Relaxed structures: P6/mmm YCu5(10-10) on P63mc CdS(10-10)

4 cells of YCu5(10-10) on 3 of CdS(10-10), with [0001] along [1-210]; the film is strained by +3.5% and +1.5% in the plane and −2.1% along its normal. The learned potential PET-MAD placed the film on the substrate, for up to three pairs of terminations. DFT then relaxed up to 6 Å on each side of the interface, with the rest of the substrate held and the rest of the film rigid, and the same atoms of each slab alone.

The interface (36 Cd, 60 Cu, 36 S and 12 Y atoms), relaxed in r2SCAN+rVV10:
144
Lattice="4.1492 0 0 0 20.2823 0 0 0 46.08" pbc="T T F"
S 2.075 4.019 6.768
S 2.075 10.78 6.768
S 2.075 17.541 6.768
Cd 2.078 6.305 7.52
Cd 2.078 13.066 7.52
Cd 2.078 19.826 7.52
Cd 0 3.365 8.008
Cd 0 10.125 8.008
Cd 0 16.886 8.008
S 0.002 0.775 8.157
S 0.002 7.536 8.157
S 0.002 14.296 8.157
S 0 4.176 10.474
S 0 10.937 10.474
S 0 17.698 10.474
Cd 0 6.713 10.576
Cd 0 13.474 10.576
Cd 0 20.235 10.576
S 2.075 0.842 11.7
Cd 2.075 3.383 11.7
S 2.075 7.603 11.7
Cd 2.075 10.144 11.7
S 2.075 14.364 11.7
Cd 2.075 16.905 11.7
Cd 2.075 0.003 14.096
S 2.075 4.223 14.096
Cd 2.075 6.763 14.096
S 2.075 10.984 14.096
Cd 2.075 13.524 14.096
S 2.075 17.744 14.096
S 0 0.842 15.294
Cd 0 3.383 15.294
S 0 7.603 15.294
Cd 0 10.144 15.294
S 0 14.364 15.294
Cd 0 16.905 15.294
Cd 0 0.003 17.689
S 0 4.223 17.689
Cd 0 6.763 17.689
S 0 10.984 17.689
Cd 0 13.524 17.689
S 0 17.744 17.689
S 2.075 0.842 18.887
Cd 2.075 3.383 18.887
S 2.075 7.603 18.887
Cd 2.075 10.144 18.887
S 2.075 14.364 18.887
Cd 2.075 16.905 18.887
Cd 2.075 0.003 21.282
S 2.075 4.223 21.282
Cd 2.075 6.763 21.282
S 2.075 10.984 21.282
Cd 2.075 13.524 21.282
S 2.075 17.744 21.282
Cd 0 16.805 22.344
Cd 0 3.323 22.384
S 0 0.795 22.518
S 0 7.63 22.534
Cd 0 10.208 22.517
S 0 14.295 22.524
S 4.14 17.615 24.703
S 0.003 4.058 24.761
Cd 4.148 6.611 24.819
Cd 4.142 20.127 24.846
S 4.142 11.088 24.889
Cd 4.144 13.634 24.99
Cd 2.078 3.463 26.135
Cd 2.065 17.312 26.139
Cd 2.067 10.315 26.245
S 2.07 14.503 26.333
S 2.073 6.964 26.449
S 2.067 0.263 26.451
Y 4.146 5.849 28.168
Cu 2.067 8.543 28.189
Y 4.139 16.013 28.212
Y 4.141 1 28.268
Cu 2.066 13.394 28.274
Cu 2.066 18.685 28.253
Y 4.142 10.952 28.477
Cu 2.067 3.448 28.563
Cu 4.141 18.653 29.647
Cu 4.142 8.373 29.668
Cu 4.141 13.541 29.717
Cu 4.142 3.439 29.803
Cu 2.067 7.192 30.307
Cu 2.066 14.833 30.32
Cu 2.066 17.345 30.286
Cu 2.067 9.698 30.377
Cu 2.067 12.261 30.37
Cu 2.066 19.914 30.354
Cu 2.067 2.111 30.486
Cu 2.067 4.729 30.498
Cu 4.141 16.088 31.034
Cu 4.141 0.865 31.108
Cu 4.141 5.965 31.051
Cu 4.141 11.006 31.188
Cu 2.066 16.094 32.447
Cu 2.066 0.826 32.518
Y 4.138 3.422 32.531
Cu 2.066 6.016 32.502
Y 4.138 8.462 32.505
Cu 2.066 11.014 32.478
Y 4.137 13.576 32.527
Y 4.138 18.613 32.471
Cu 4.141 0.886 33.874
Cu 4.141 5.956 33.874
Cu 4.141 11.027 33.874
Cu 4.141 16.098 33.874
Cu 2.067 2.154 34.595
Cu 2.066 4.69 34.598
Cu 2.067 7.225 34.595
Cu 2.066 9.76 34.598
Cu 2.067 12.295 34.595
Cu 2.066 14.831 34.598
Cu 2.067 17.366 34.595
Cu 2.066 19.901 34.598
Cu 4.141 3.422 35.304
Cu 4.141 8.493 35.304
Cu 4.141 13.564 35.304
Cu 4.141 18.634 35.304
Y 4.131 0.887 36.7
Cu 2.065 3.421 36.692
Y 4.131 5.958 36.7
Cu 2.065 8.492 36.692
Y 4.131 11.029 36.7
Cu 2.065 13.562 36.692
Y 4.131 16.099 36.7
Cu 2.065 18.633 36.692
Cu 4.139 3.421 38.228
Cu 4.139 8.492 38.228
Cu 4.139 13.563 38.228
Cu 4.139 18.633 38.228
Cu 2.063 2.096 38.711
Cu 2.062 4.747 38.71
Cu 2.063 7.167 38.711
Cu 2.062 9.818 38.71
Cu 2.063 12.237 38.711
Cu 2.062 14.888 38.71
Cu 2.063 17.308 38.711
Cu 2.062 19.959 38.71
Cu 4.136 0.885 39.367
Cu 4.136 5.955 39.367
Cu 4.136 11.026 39.367
Cu 4.136 16.097 39.367

The strained slab of P6/mmm YCu5(10-10) alone (60 Cu and 12 Y atoms), relaxed in r2SCAN+rVV10:
72
Lattice="4.1492 0 0 0 20.2823 0 0 0 25.6" pbc="T T F"
Y 4.135 0.868 7.308
Cu 2.062 3.407 7.276
Y 4.135 5.936 7.308
Cu 2.062 8.479 7.275
Y 4.135 11.007 7.308
Cu 2.062 13.548 7.275
Y 4.135 16.079 7.309
Cu 2.062 18.618 7.275
Cu 4.137 3.403 8.627
Cu 4.137 8.473 8.626
Cu 4.138 13.544 8.625
Cu 4.137 18.616 8.626
Cu 2.063 2.107 9.3
Cu 2.063 4.704 9.301
Cu 2.063 7.177 9.299
Cu 2.063 9.774 9.301
Cu 2.063 12.248 9.299
Cu 2.063 14.845 9.3
Cu 2.063 17.319 9.3
Cu 2.063 19.916 9.3
Cu 4.138 0.872 10.059
Cu 4.138 5.943 10.059
Cu 4.138 11.013 10.059
Cu 4.138 16.084 10.06
Cu 2.064 0.871 11.432
Cu 2.064 5.942 11.432
Cu 2.064 11.012 11.432
Cu 2.064 16.083 11.432
Y 4.136 3.408 11.452
Y 4.134 8.479 11.453
Y 4.133 13.549 11.452
Y 4.135 18.619 11.452
Cu 4.139 0.872 12.814
Cu 4.139 5.943 12.814
Cu 4.139 11.014 12.814
Cu 4.139 16.084 12.814
Cu 2.065 2.141 13.535
Cu 2.065 4.676 13.539
Cu 2.065 7.211 13.535
Cu 2.065 9.747 13.539
Cu 2.065 12.282 13.535
Cu 2.065 14.818 13.539
Cu 2.065 17.352 13.535
Cu 2.065 19.888 13.539
Cu 4.14 3.409 14.244
Cu 4.14 8.48 14.244
Cu 4.14 13.55 14.244
Cu 4.14 18.621 14.244
Y 4.13 0.874 15.64
Cu 2.064 3.408 15.633
Y 4.13 5.945 15.64
Cu 2.064 8.479 15.633
Y 4.13 11.015 15.64
Cu 2.064 13.549 15.633
Y 4.13 16.086 15.64
Cu 2.064 18.62 15.633
Cu 4.137 3.408 17.169
Cu 4.137 8.479 17.169
Cu 4.137 13.549 17.169
Cu 4.137 18.62 17.169
Cu 2.062 2.083 17.651
Cu 2.061 4.734 17.65
Cu 2.062 7.153 17.651
Cu 2.061 9.804 17.65
Cu 2.062 12.224 17.651
Cu 2.061 14.875 17.65
Cu 2.062 17.294 17.651
Cu 2.061 19.945 17.65
Cu 4.135 0.872 18.308
Cu 4.135 5.942 18.308
Cu 4.135 11.013 18.308
Cu 4.135 16.083 18.308

The interface (36 Cd, 60 Cu, 36 S and 12 Y atoms), relaxed in r2SCAN+rVV10:
144
Lattice="4.1492 0 0 0 20.2823 0 0 0 46.08" pbc="T T F"
S 2.075 4.019 7.051
S 2.075 10.78 7.051
S 2.075 17.541 7.051
Cd 2.078 6.305 7.803
Cd 2.078 13.066 7.803
Cd 2.078 19.826 7.803
Cd 0 3.365 8.291
Cd 0 10.125 8.291
Cd 0 16.886 8.291
S 0.002 0.775 8.44
S 0.002 7.536 8.44
S 0.002 14.296 8.44
S 0 4.176 10.757
S 0 10.937 10.757
S 0 17.698 10.757
Cd 0 6.713 10.859
Cd 0 13.474 10.859
Cd 0 20.235 10.859
S 2.075 0.842 11.983
Cd 2.075 3.383 11.983
S 2.075 7.603 11.983
Cd 2.075 10.144 11.983
S 2.075 14.364 11.983
Cd 2.075 16.905 11.983
Cd 2.075 0.003 14.379
S 2.075 4.223 14.379
Cd 2.075 6.763 14.379
S 2.075 10.984 14.379
Cd 2.075 13.524 14.379
S 2.075 17.744 14.379
S 0 0.842 15.577
Cd 0 3.383 15.577
S 0 7.603 15.577
Cd 0 10.144 15.577
S 0 14.364 15.577
Cd 0 16.905 15.577
Cd 0 0.003 17.972
S 0 4.223 17.972
Cd 0 6.763 17.972
S 0 10.984 17.972
Cd 0 13.524 17.972
S 0 17.744 17.972
S 2.075 0.842 19.17
Cd 2.075 3.383 19.17
S 2.075 7.603 19.17
Cd 2.075 10.144 19.17
S 2.075 14.364 19.17
Cd 2.075 16.905 19.17
Cd 2.075 0.003 21.565
S 2.075 4.223 21.565
Cd 2.075 6.763 21.565
S 2.075 10.984 21.565
Cd 2.075 13.524 21.565
S 2.075 17.744 21.565
Cd 0.004 3.335 22.689
S 0.009 14.374 22.736
Cd 4.148 16.905 22.737
S 4.143 0.81 22.781
S 4.148 7.585 22.762
Cd 4.143 10.135 22.766
S 3.886 4.153 25.077
Cd 4.093 6.705 25.143
S 0.413 10.962 25.116
Cd 0.268 13.48 25.079
S 4.062 17.754 25.123
Cd 3.993 0.025 25.194
Cd 1.775 3.373 26.316
S 2.305 14.405 26.297
S 2.049 7.57 26.366
Cd 1.969 16.984 26.393
S 1.91 0.683 26.491
Cd 2.535 10.603 26.625
Cu 3.579 8.329 27.95
Cu 3.513 13.207 27.916
Cu 3.749 18.266 27.984
Cu 3.758 3.351 28.072
Cu 1.669 19.66 28.504
Cu 1.666 1.968 28.623
Cu 1.536 6.984 28.59
Cu 1.498 14.566 28.604
Cu 1.432 12.086 28.72
Cu 1.644 4.429 28.796
Cu 1.442 9.457 28.791
Cu 1.612 17.254 28.92
Cu 3.731 0.657 29.25
Cu 3.519 10.793 29.167
Cu 3.644 15.902 29.245
Cu 3.667 5.727 29.273
Cu 1.608 0.635 30.692
Cu 1.57 5.812 30.745
Y 3.651 8.26 30.745
Y 3.665 13.336 30.715
Y 3.667 18.432 30.739
Y 3.689 3.182 30.765
Cu 1.504 10.797 30.778
Cu 1.555 15.759 30.756
Cu 3.641 0.653 32.146
Cu 3.625 5.718 32.145
Cu 3.593 10.803 32.127
Cu 3.618 15.876 32.138
Cu 1.547 1.917 32.849
Cu 1.547 6.988 32.849
Cu 1.547 12.058 32.849
Cu 1.547 17.129 32.849
Cu 1.546 4.453 32.853
Cu 1.546 9.523 32.853
Cu 1.546 14.594 32.853
Cu 1.546 19.665 32.853
Cu 3.621 3.184 33.575
Cu 3.621 8.255 33.575
Cu 3.621 13.325 33.575
Cu 3.621 18.396 33.575
Y 3.62 0.651 34.943
Cu 1.545 3.183 34.943
Y 3.62 5.721 34.943
Cu 1.545 8.253 34.943
Y 3.62 10.792 34.943
Cu 1.545 13.324 34.943
Y 3.62 15.863 34.943
Cu 1.545 18.394 34.943
Cu 3.619 3.186 36.313
Cu 3.619 8.257 36.313
Cu 3.619 13.327 36.313
Cu 3.619 18.398 36.313
Cu 1.543 1.931 37.06
Cu 1.545 4.44 37.054
Cu 1.543 7.002 37.06
Cu 1.545 9.51 37.054
Cu 1.543 12.072 37.06
Cu 1.545 14.581 37.054
Cu 1.543 17.143 37.06
Cu 1.545 19.651 37.054
Cu 3.618 0.649 37.765
Cu 3.618 5.72 37.765
Cu 3.618 10.79 37.765
Cu 3.618 15.861 37.765
Cu 1.541 0.645 39.093
Y 3.619 3.183 39.056
Cu 1.541 5.716 39.093
Y 3.619 8.253 39.056
Cu 1.541 10.786 39.093
Y 3.619 13.324 39.056
Cu 1.541 15.857 39.093
Y 3.619 18.394 39.056

The strained slab of P6/mmm YCu5(10-10) alone (60 Cu and 12 Y atoms), relaxed in r2SCAN+rVV10:
72
Lattice="4.1492 0 0 0 20.2823 0 0 0 25.6" pbc="T T F"
Cu 3.648 3.168 7.297
Cu 3.648 8.239 7.298
Cu 3.648 13.309 7.298
Cu 3.648 18.379 7.297
Cu 1.573 1.954 7.947
Cu 1.573 4.382 7.947
Cu 1.573 7.025 7.947
Cu 1.573 9.453 7.947
Cu 1.574 12.096 7.947
Cu 1.573 14.523 7.946
Cu 1.573 17.166 7.947
Cu 1.573 19.593 7.946
Cu 3.648 0.633 8.385
Cu 3.648 5.704 8.387
Cu 3.648 10.775 8.388
Cu 3.648 15.845 8.387
Y 3.65 3.168 9.948
Y 3.649 8.239 9.948
Y 3.65 13.311 9.948
Y 3.649 18.381 9.948
Cu 1.574 0.632 9.967
Cu 1.574 5.703 9.968
Cu 1.574 10.774 9.968
Cu 1.574 15.844 9.968
Cu 3.649 0.634 11.358
Cu 3.649 5.704 11.358
Cu 3.649 10.775 11.358
Cu 3.649 15.846 11.358
Cu 1.575 1.902 12.063
Cu 1.574 4.437 12.066
Cu 1.575 6.972 12.063
Cu 1.574 9.508 12.066
Cu 1.575 12.043 12.063
Cu 1.574 14.578 12.066
Cu 1.575 17.113 12.063
Cu 1.574 19.649 12.066
Cu 3.649 3.168 12.789
Cu 3.649 8.239 12.789
Cu 3.649 13.31 12.789
Cu 3.649 18.38 12.789
Y 3.648 0.635 14.157
Cu 1.573 3.167 14.157
Y 3.648 5.706 14.157
Cu 1.573 8.238 14.157
Y 3.648 10.776 14.157
Cu 1.573 13.308 14.157
Y 3.648 15.847 14.157
Cu 1.573 18.379 14.157
Cu 3.647 3.171 15.527
Cu 3.647 8.241 15.527
Cu 3.647 13.312 15.527
Cu 3.647 18.382 15.527
Cu 1.571 1.916 16.274
Cu 1.573 4.424 16.268
Cu 1.571 6.986 16.274
Cu 1.573 9.495 16.268
Cu 1.571 12.057 16.274
Cu 1.573 14.565 16.268
Cu 1.571 17.127 16.274
Cu 1.573 19.636 16.268
Cu 3.646 0.633 16.979
Cu 3.646 5.704 16.979
Cu 3.646 10.774 16.979
Cu 3.646 15.845 16.979
Cu 1.569 0.629 18.307
Y 3.647 3.167 18.27
Cu 1.569 5.7 18.307
Y 3.647 8.238 18.27
Cu 1.569 10.771 18.307
Y 3.647 13.308 18.27
Cu 1.569 15.841 18.307
Y 3.647 18.379 18.27
